Relaxed structures from a DFT study of gaseous TeHCl; name: chlorohydridotellurium

They can include metastable forms and fragments. An ion may have rearranged or come apart. Learned potentials proposed many of the starting structures.

The neutral form of TeHCl (1 Cl, 1 H and 1 Te atoms, singlet), relaxed in ωB97X-D3(BJ):
3
pbc="F F F"
Te -0.78 0.416 -0.258
H -0.738 -1.124 0.34
Cl 1.518 0.708 -0.082

The cation of TeHCl (1 Cl, 1 H and 1 Te atoms, charge +1, doublet), relaxed in ωB97X-D3(BJ):
3
pbc="F F F"
Te -0.8 0.346 -0.183
H -0.571 -1.207 0.364
Cl 1.371 0.861 -0.181

The anion of TeHCl (1 Cl, 1 H and 1 Te atoms, charge -1, doublet), relaxed in ωB97X-D3(BJ):
3
pbc="F F F"
Te -1.042 0.399 -0.324
H -0.768 -1.087 0.336
Cl 1.81 0.688 -0.011
